Relaxed structures from a DFT study of Si on Al's site at the threading edge (a-type) dislocation in AlN (P63mc)

They can include metastable forms and reference structures, such as a clean host or a free molecule. Learned potentials proposed many of the starting structures, and made any amorphous part.

The defect in the dipole's cell (Al339N340Si, net moment 1 μB), relaxed in r2SCAN:
680
Lattice="26.4386 0 -0.0002 1.6211 26.9622 -0.0001 0 0 9.9566" pbc="T T T"
Al 18.101 19.394 0.004
Al 18.719 24.71 0
Al 19.857 22.106 0.083
N 8.996 9.064 1.82
N 22.233 16.216 1.823
N 23.615 18.934 1.79
N 22.155 0.14 1.901
N 18.889 0.196 1.903
N 25.455 0.239 1.898
N 2.345 0.415 1.896
N 15.562 0.393 1.902
N 5.667 0.593 1.898
N 12.244 0.587 1.9
N 8.958 0.675 1.9
N 20.548 2.822 1.896
N 23.778 2.821 1.896
N 0.61 2.921 1.896
N 17.303 2.914 1.899
N 3.928 3.093 1.897
N 13.997 3.099 1.9
N 7.29 3.304 1.901
N 10.642 3.314 1.902
N 18.996 5.53 1.894
N 22.172 5.48 1.892
N 25.356 5.512 1.893
N 2.142 5.632 1.897
N 15.791 5.657 1.899
N 5.437 5.848 1.905
N 12.504 5.88 1.907
N 8.983 6.253 1.932
N 20.659 8.198 1.884
N 23.721 8.18 1.884
N 17.621 8.308 1.885
N 26.775 8.261 1.883
N 3.341 8.443 1.88
N 14.639 8.495 1.882
N 6.224 8.732 1.857
N 11.772 8.774 1.856
N 22.202 10.887 1.876
N 25.189 10.925 1.875
N 19.226 10.982 1.878
N 1.7 11.097 1.877
N 16.294 11.18 1.88
N 4.604 11.352 1.872
N 13.391 11.403 1.872
N 7.497 11.614 1.857
N 10.492 11.63 1.857
N 20.74 13.634 1.87
N 23.692 13.58 1.868
N 26.615 13.748 1.872
N 17.841 13.873 1.879
N 3.077 14.004 1.875
N 14.922 14.072 1.877
N 6.001 14.226 1.87
N 8.995 14.31 1.868
N 11.991 14.254 1.871
N 25.117 16.367 1.865
N 19.386 16.56 1.879
N 1.553 16.661 1.875
N 16.454 16.75 1.878
N 4.49 16.868 1.875
N 13.503 16.909 1.877
N 7.484 16.979 1.875
N 10.503 16.991 1.876
N 21.053 19.212 1.853
N 26.382 19.302 1.876
N 18.078 19.409 1.877
N 2.89 19.5 1.877
N 5.916 19.626 1.88
N 15.089 19.559 1.882
N 8.981 19.678 1.881
N 12.048 19.655 1.882
N 24.073 21.769 1.885
N 19.98 21.98 1.859
N 27.394 22.035 1.886
N 4.18 22.207 1.888
N 16.847 22.151 1.886
N 7.369 22.311 1.888
N 10.536 22.337 1.889
N 13.693 22.282 1.889
N 22.123 24.398 1.914
N 25.49 24.503 1.901
N 2.399 24.709 1.894
N 18.728 24.665 1.908
N 15.426 24.85 1.897
N 5.693 24.877 1.893
N 8.946 24.973 1.894
N 12.178 24.965 1.896
Al 18.911 2.006 2.476
Al 22.158 1.953 2.475
Al 25.43 2.04 2.475
Al 2.301 2.206 2.476
Al 15.614 2.187 2.478
Al 5.639 2.393 2.476
Al 12.287 2.39 2.477
Al 8.967 2.487 2.476
Al 20.572 4.622 2.478
Al 23.768 4.621 2.477
Al 0.553 4.715 2.478
Al 17.367 4.714 2.479
Al 3.827 4.879 2.481
Al 14.107 4.89 2.482
Al 7.183 5.091 2.503
Al 10.747 5.107 2.499
Al 19.104 7.327 2.481
Al 22.184 7.275 2.48
Al 25.274 7.307 2.48
Al 1.907 7.422 2.483
Al 16.057 7.452 2.483
Al 4.913 7.613 2.485
Al 13.074 7.646 2.485
Al 7.75 7.92 2.489
Al 10.261 7.949 2.493
Al 20.687 9.988 2.48
Al 23.706 9.968 2.479
Al 17.7 10.105 2.481
Al 26.715 10.052 2.48
Al 3.236 10.239 2.478
Al 14.763 10.297 2.478
Al 6.138 10.508 2.474
Al 11.865 10.547 2.474
Al 8.999 10.762 2.472
Al 22.201 12.662 2.477
Al 25.196 12.701 2.478
Al 19.227 12.768 2.479
Al 1.7 12.888 2.476
Al 16.317 12.983 2.477
Al 4.606 13.141 2.475
Al 13.402 13.191 2.476
Al 7.518 13.364 2.477
Al 10.482 13.38 2.477
Al 23.707 15.336 2.474
Al 20.722 15.401 2.475
Al 26.634 15.527 2.475
Al 17.855 15.679 2.478
Al 3.085 15.797 2.475
Al 14.932 15.866 2.477
Al 6.016 16 2.477
Al 11.984 16.029 2.478
Al 8.997 16.08 2.478
Al 22.233 17.928 2.455
Al 25.083 18.134 2.466
Al 19.498 18.388 2.475
Al 1.482 18.455 2.477
Al 16.541 18.546 2.481
Al 4.438 18.653 2.475
Al 13.544 18.695 2.477
Al 7.463 18.759 2.476
Al 10.51 18.772 2.476
Al 22.741 20.473 2.46
Al 25.864 21.045 2.458
Al 18.4 21.186 2.472
Al 2.628 21.274 2.466
Al 15.237 21.346 2.475
Al 5.805 21.408 2.471
Al 12.101 21.442 2.474
Al 8.961 21.464 2.473
Al 23.844 23.577 2.469
Al 20.353 23.663 2.486
Al 27.223 23.815 2.469
Al 17.027 23.931 2.473
Al 4.087 23.991 2.471
Al 7.34 24.1 2.472
Al 10.559 24.128 2.474
Al 13.775 24.071 2.474
Al 22.131 26.24 2.474
Al 25.444 26.314 2.472
Al 18.804 26.446 2.482
Al 2.34 26.499 2.473
Al 15.485 26.643 2.476
Al 5.661 26.67 2.473
Al 8.948 26.772 2.474
Al 12.205 26.764 2.474
N 7.717 7.837 4.343
N 10.291 7.853 4.344
N 9.001 10.732 4.329
N 22.185 17.918 4.31
N 25.073 18.114 4.341
N 18.909 2.024 4.389
N 22.159 1.971 4.388
N 25.433 2.066 4.385
N 2.304 2.237 4.386
N 15.615 2.208 4.39
N 5.644 2.423 4.391
N 12.283 2.417 4.393
N 8.967 2.511 4.392
N 20.574 4.633 4.382
N 23.769 4.635 4.381
N 0.551 4.734 4.382
N 17.371 4.726 4.385
N 3.824 4.903 4.386
N 14.113 4.907 4.389
N 7.203 5.127 4.394
N 10.735 5.137 4.396
N 19.11 7.323 4.374
N 22.185 7.276 4.373
N 25.27 7.308 4.372
N 1.894 7.418 4.37
N 16.073 7.44 4.372
N 4.883 7.59 4.363
N 13.108 7.617 4.365
N 20.686 9.978 4.368
N 23.707 9.962 4.367
N 26.718 10.042 4.367
N 17.695 10.087 4.369
N 3.242 10.22 4.366
N 14.759 10.274 4.368
N 6.143 10.481 4.355
N 11.862 10.516 4.355
N 19.215 12.746 4.366
N 22.2 12.65 4.362
N 25.202 12.691 4.363
N 1.713 12.869 4.364
N 16.304 12.957 4.368
N 4.62 13.119 4.363
N 13.389 13.168 4.364
N 7.527 13.344 4.353
N 10.475 13.359 4.353
N 23.699 15.327 4.356
N 20.71 15.373 4.359
N 26.641 15.51 4.358
N 17.841 15.644 4.368
N 3.094 15.777 4.365
N 14.92 15.844 4.368
N 6.023 15.985 4.362
N 11.975 16.013 4.364
N 8.997 16.068 4.362
N 19.459 18.322 4.361
N 1.474 18.436 4.366
N 16.528 18.526 4.375
N 4.436 18.642 4.369
N 13.537 18.685 4.372
N 7.461 18.754 4.369
N 10.506 18.767 4.37
N 22.834 20.541 4.358
N 25.879 21.058 4.385
N 18.32 21.184 4.375
N 2.625 21.28 4.381
N 15.223 21.348 4.383
N 5.802 21.415 4.379
N 12.097 21.446 4.379
N 8.958 21.47 4.378
N 23.858 23.601 4.398
N 20.37 23.671 4.405
N 27.225 23.842 4.386
N 4.088 24.014 4.384
N 17.022 23.956 4.391
N 7.341 24.118 4.383
N 10.559 24.143 4.383
N 13.773 24.089 4.386
N 22.131 26.255 4.396
N 25.449 26.343 4.389
N 2.344 26.532 4.385
N 18.808 26.459 4.395
N 5.665 26.699 4.386
N 15.482 26.67 4.39
N 8.949 26.795 4.387
N 12.203 26.787 4.388
Al 5.427 5.857 4.941
Al 12.521 5.885 4.94
Al 8.99 6.309 4.862
Al 8.998 9.005 4.942
Al 22.211 16.231 4.946
Al 23.557 18.927 4.941
Al 21.009 19.266 4.934
Al 18.884 0.213 4.965
Al 22.154 0.16 4.962
Al 25.459 0.269 4.962
Al 2.349 0.446 4.963
Al 15.564 0.408 4.966
Al 5.67 0.618 4.962
Al 12.245 0.608 4.963
Al 8.959 0.694 4.962
Al 20.547 2.836 4.964
Al 23.779 2.84 4.962
Al 0.611 2.947 4.962
Al 17.302 2.932 4.963
Al 3.928 3.12 4.96
Al 14 3.118 4.961
Al 7.292 3.332 4.954
Al 10.643 3.337 4.955
Al 19 5.536 4.962
Al 22.172 5.488 4.963
Al 25.353 5.523 4.961
Al 2.133 5.644 4.957
Al 15.802 5.664 4.958
Al 20.659 8.193 4.966
Al 23.72 8.177 4.966
Al 17.624 8.297 4.966
Al 26.773 8.256 4.965
Al 3.337 8.43 4.965
Al 14.647 8.476 4.966
Al 6.229 8.698 4.956
Al 11.768 8.735 4.957
Al 22.2 10.876 4.968
Al 25.194 10.914 4.967
Al 19.218 10.965 4.968
Al 1.711 11.08 4.966
Al 16.284 11.157 4.966
Al 4.618 11.33 4.963
Al 13.38 11.378 4.964
Al 7.511 11.585 4.961
Al 10.483 11.601 4.962
Al 20.729 13.615 4.966
Al 23.691 13.569 4.965
Al 26.629 13.731 4.966
Al 17.824 13.847 4.965
Al 3.095 13.982 4.964
Al 14.907 14.049 4.966
Al 6.017 14.205 4.965
Al 11.979 14.234 4.965
Al 8.997 14.294 4.963
Al 25.119 16.355 4.959
Al 19.367 16.537 4.957
Al 1.562 16.64 4.964
Al 16.446 16.731 4.967
Al 4.499 16.851 4.967
Al 13.495 16.894 4.968
Al 7.488 16.968 4.966
Al 10.5 16.981 4.967
Al 26.355 19.288 4.957
Al 18.088 19.398 4.965
Al 2.878 19.491 4.968
Al 5.912 19.622 4.968
Al 15.089 19.552 4.97
Al 8.98 19.677 4.968
Al 12.047 19.652 4.969
Al 24.11 21.778 4.952
Al 19.983 21.885 5.038
Al 27.399 22.053 4.965
Al 4.179 22.221 4.966
Al 16.841 22.164 4.976
Al 7.369 22.322 4.966
Al 10.537 22.346 4.967
Al 13.692 22.29 4.969
Al 22.116 24.411 4.965
Al 25.494 24.536 4.961
Al 2.401 24.74 4.964
Al 18.74 24.65 4.971
Al 5.695 24.901 4.964
Al 15.429 24.869 4.967
Al 8.948 24.991 4.964
Al 12.179 24.981 4.965
N 6.224 8.732 6.835
N 11.772 8.773 6.834
N 8.996 9.064 6.799
N 7.496 11.614 6.836
N 10.492 11.63 6.835
N 23.682 13.598 6.842
N 20.75 13.653 6.847
N 6 14.226 6.849
N 8.995 14.311 6.847
N 11.991 14.255 6.849
N 22.232 16.311 6.847
N 25.116 16.366 6.834
N 26.36 19.303 6.843
N 22.155 0.14 6.879
N 18.89 0.194 6.882
N 25.454 0.238 6.877
N 2.345 0.414 6.875
N 15.563 0.389 6.878
N 5.667 0.593 6.876
N 12.245 0.586 6.879
N 8.958 0.674 6.878
N 20.548 2.822 6.874
N 23.778 2.822 6.874
N 0.61 2.921 6.875
N 17.303 2.913 6.878
N 3.928 3.093 6.876
N 13.998 3.098 6.878
N 7.29 3.304 6.879
N 10.642 3.313 6.88
N 18.996 5.53 6.872
N 22.172 5.481 6.87
N 25.356 5.513 6.871
N 2.142 5.632 6.875
N 15.791 5.658 6.878
N 5.437 5.848 6.883
N 12.504 5.88 6.886
N 8.983 6.253 6.91
N 20.66 8.2 6.863
N 23.72 8.182 6.862
N 17.622 8.309 6.864
N 26.774 8.263 6.862
N 3.341 8.443 6.858
N 14.64 8.495 6.86
N 22.202 10.892 6.855
N 25.186 10.93 6.853
N 19.23 10.987 6.857
N 1.699 11.098 6.855
N 16.295 11.179 6.858
N 4.603 11.353 6.85
N 13.391 11.403 6.851
N 26.612 13.749 6.85
N 17.841 13.87 6.858
N 3.075 14.006 6.854
N 14.923 14.072 6.855
N 19.377 16.55 6.856
N 1.549 16.664 6.854
N 16.454 16.751 6.857
N 4.488 16.868 6.853
N 13.503 16.91 6.856
N 7.483 16.979 6.853
N 10.503 16.991 6.854
N 23.567 18.884 6.85
N 21.086 19.1 6.883
N 18.095 19.406 6.855
N 2.884 19.502 6.854
N 5.914 19.626 6.858
N 15.092 19.56 6.861
N 8.981 19.678 6.86
N 12.049 19.655 6.861
N 24.065 21.748 6.884
N 20.046 21.939 6.885
N 27.39 22.032 6.873
N 16.861 22.147 6.877
N 4.179 22.206 6.868
N 7.369 22.31 6.867
N 10.537 22.337 6.868
N 13.696 22.281 6.87
N 22.127 24.397 6.889
N 25.488 24.498 6.881
N 2.398 24.708 6.874
N 18.734 24.652 6.88
N 15.429 24.847 6.877
N 5.693 24.877 6.872
N 8.946 24.973 6.873
N 12.178 24.964 6.874
Si 22.245 17.946 7.424
Al 1.473 18.46 7.45
Al 22.651 20.511 7.418
Al 25.856 21.043 7.442
Al 18.428 21.186 7.431
Al 2.626 21.274 7.447
Al 15.243 21.345 7.45
Al 5.805 21.408 7.45
Al 23.839 23.575 7.441
Al 20.355 23.663 7.429
Al 27.222 23.814 7.448
Al 17.033 23.931 7.447
Al 4.087 23.991 7.449
Al 22.133 26.239 7.449
Al 25.443 26.312 7.45
Al 18.805 26.441 7.447
Al 18.912 2.006 7.454
Al 22.159 1.953 7.453
Al 25.43 2.039 7.453
Al 2.301 2.206 7.454
Al 15.615 2.185 7.455
Al 5.639 2.393 7.455
Al 12.288 2.39 7.455
Al 8.967 2.487 7.455
Al 20.573 4.622 7.456
Al 23.768 4.621 7.455
Al 0.553 4.715 7.456
Al 17.367 4.713 7.457
Al 3.827 4.879 7.459
Al 14.107 4.889 7.459
Al 7.183 5.091 7.481
Al 10.748 5.107 7.477
Al 19.104 7.327 7.459
Al 22.184 7.276 7.458
Al 25.273 7.308 7.459
Al 1.907 7.423 7.461
Al 16.057 7.453 7.462
Al 4.913 7.613 7.463
Al 13.074 7.645 7.463
Al 7.75 7.921 7.467
Al 10.261 7.949 7.472
Al 20.688 9.99 7.458
Al 23.705 9.97 7.457
Al 17.702 10.107 7.459
Al 26.713 10.054 7.457
Al 3.235 10.239 7.456
Al 14.763 10.297 7.456
Al 6.138 10.509 7.452
Al 11.865 10.547 7.453
Al 8.999 10.762 7.45
Al 22.202 12.666 7.457
Al 25.191 12.707 7.454
Al 19.233 12.774 7.455
Al 1.698 12.888 7.455
Al 16.317 12.981 7.455
Al 4.605 13.141 7.453
Al 13.402 13.191 7.454
Al 7.518 13.365 7.455
Al 10.482 13.38 7.456
Al 23.717 15.344 7.456
Al 20.711 15.411 7.459
Al 26.635 15.526 7.452
Al 17.849 15.673 7.454
Al 3.083 15.799 7.454
Al 14.932 15.867 7.455
Al 6.015 16.001 7.455
Al 11.984 16.029 7.456
Al 8.997 16.08 7.456
Al 25.1 18.117 7.453
Al 19.481 18.355 7.454
Al 16.546 18.549 7.451
Al 4.435 18.653 7.453
Al 13.546 18.696 7.455
Al 7.462 18.76 7.454
Al 10.51 18.773 7.455
Al 12.103 21.442 7.453
Al 8.961 21.464 7.452
Al 7.34 24.099 7.451
Al 10.559 24.128 7.452
Al 13.776 24.071 7.452
Al 2.34 26.498 7.452
Al 15.487 26.641 7.453
Al 5.661 26.67 7.451
Al 8.948 26.772 7.452
Al 12.205 26.764 7.453
N 22.239 17.866 9.177
N 1.894 7.417 9.348
N 16.072 7.442 9.35
N 4.883 7.59 9.342
N 13.107 7.619 9.343
N 7.717 7.837 9.321
N 10.291 7.853 9.322
N 20.686 9.979 9.346
N 23.708 9.961 9.345
N 26.72 10.041 9.344
N 17.696 10.088 9.347
N 3.242 10.22 9.344
N 14.76 10.275 9.346
N 6.143 10.481 9.333
N 11.862 10.517 9.333
N 9.001 10.732 9.308
N 19.216 12.748 9.341
N 22.201 12.651 9.341
N 25.205 12.686 9.337
N 1.714 12.869 9.342
N 16.306 12.96 9.347
N 4.621 13.12 9.341
N 13.39 13.169 9.342
N 7.528 13.344 9.331
N 10.475 13.36 9.331
N 23.72 15.31 9.322
N 20.709 15.372 9.328
N 26.643 15.51 9.336
N 17.849 15.654 9.346
N 3.095 15.778 9.343
N 14.924 15.846 9.346
N 6.024 15.985 9.34
N 11.977 16.014 9.342
N 8.998 16.068 9.34
N 25.084 18.106 9.313
N 1.471 18.438 9.34
N 19.503 18.35 9.347
N 16.549 18.53 9.348
N 4.434 18.643 9.347
N 7.461 18.755 9.348
N 10.509 18.767 9.349
N 22.636 20.532 9.343
N 18.91 2.031 9.366
N 22.161 1.974 9.365
N 25.433 2.065 9.363
N 2.303 2.236 9.364
N 15.611 2.217 9.366
N 5.644 2.422 9.369
N 12.283 2.417 9.371
N 8.967 2.511 9.37
N 20.575 4.635 9.36
N 23.769 4.636 9.359
N 0.551 4.733 9.36
N 17.371 4.729 9.362
N 3.824 4.902 9.364
N 14.111 4.91 9.367
N 7.203 5.127 9.372
N 10.734 5.137 9.374
N 19.11 7.324 9.352
N 22.185 7.277 9.352
N 25.27 7.308 9.351
N 13.545 18.685 9.35
N 25.824 21.04 9.368
N 18.39 21.176 9.35
N 2.612 21.278 9.361
N 15.241 21.345 9.358
N 5.799 21.415 9.357
N 12.103 21.445 9.357
N 8.959 21.47 9.356
N 23.834 23.599 9.371
N 20.358 23.752 9.359
N 27.215 23.836 9.364
N 4.085 24.012 9.362
N 17.032 23.957 9.369
N 7.34 24.117 9.361
N 10.56 24.143 9.361
N 13.776 24.087 9.364
N 22.133 26.269 9.373
N 25.446 26.34 9.367
N 2.342 26.528 9.364
N 18.8 26.488 9.365
N 5.664 26.698 9.364
N 15.482 26.671 9.368
N 8.949 26.795 9.365
N 12.204 26.786 9.366
Al 8.99 6.309 9.84
Al 18.885 0.224 9.942
Al 22.155 0.166 9.941
Al 25.457 0.268 9.94
Al 2.347 0.445 9.941
Al 15.558 0.422 9.945
Al 5.67 0.617 9.94
Al 12.244 0.608 9.942
Al 8.959 0.693 9.94
Al 20.548 2.84 9.942
Al 23.779 2.842 9.941
Al 0.611 2.946 9.94
Al 17.301 2.935 9.941
Al 3.928 3.12 9.938
Al 13.998 3.122 9.939
Al 7.292 3.332 9.933
Al 10.643 3.337 9.933
Al 19 5.537 9.94
Al 22.173 5.489 9.941
Al 25.354 5.523 9.94
Al 2.134 5.644 9.936
Al 15.801 5.665 9.936
Al 5.427 5.856 9.919
Al 12.52 5.887 9.918
Al 20.659 8.193 9.945
Al 23.72 8.177 9.944
Al 17.624 8.298 9.944
Al 26.774 8.255 9.944
Al 3.337 8.429 9.944
Al 14.647 8.477 9.944
Al 6.229 8.698 9.934
Al 11.768 8.735 9.935
Al 8.998 9.005 9.92
Al 22.2 10.874 9.947
Al 25.196 10.911 9.946
Al 19.217 10.966 9.946
Al 1.712 11.08 9.944
Al 16.285 11.159 9.944
Al 4.619 11.33 9.941
Al 13.38 11.379 9.943
Al 7.511 11.585 9.939
Al 10.483 11.601 9.94
Al 20.728 13.612 9.95
Al 23.698 13.559 9.95
Al 26.63 13.729 9.944
Al 17.826 13.85 9.944
Al 3.096 13.982 9.942
Al 14.908 14.05 9.945
Al 6.018 14.206 9.943
Al 11.98 14.235 9.944
Al 8.998 14.295 9.942
Al 22.23 16.184 9.928
Al 19.375 16.534 9.949
Al 1.564 16.641 9.942
Al 16.448 16.733 9.947
Al 4.499 16.852 9.945
Al 13.497 16.894 9.947
Al 7.488 16.968 9.945
Al 10.501 16.981 9.945
Al 23.579 18.939 9.899
Al 21.082 19.151 9.949
Al 2.876 19.49 9.948
Al 15.098 19.549 9.95
Al 5.912 19.622 9.946
Al 8.981 19.677 9.946
Al 12.051 19.651 9.947
Al 24.04 21.779 9.93
Al 27.376 22.047 9.941
Al 4.173 22.22 9.944
Al 7.368 22.321 9.944
Al 10.539 22.345 9.945
Al 13.699 22.288 9.947
Al 22.117 24.437 9.947
Al 25.486 24.531 9.941
Al 2.396 24.736 9.942
Al 5.694 24.9 9.943
Al 15.429 24.87 9.946
Al 8.948 24.99 9.943
Al 12.18 24.98 9.944
Al 25.123 16.35 9.95
Al 26.355 19.28 9.953
Al 16.849 22.162 9.952
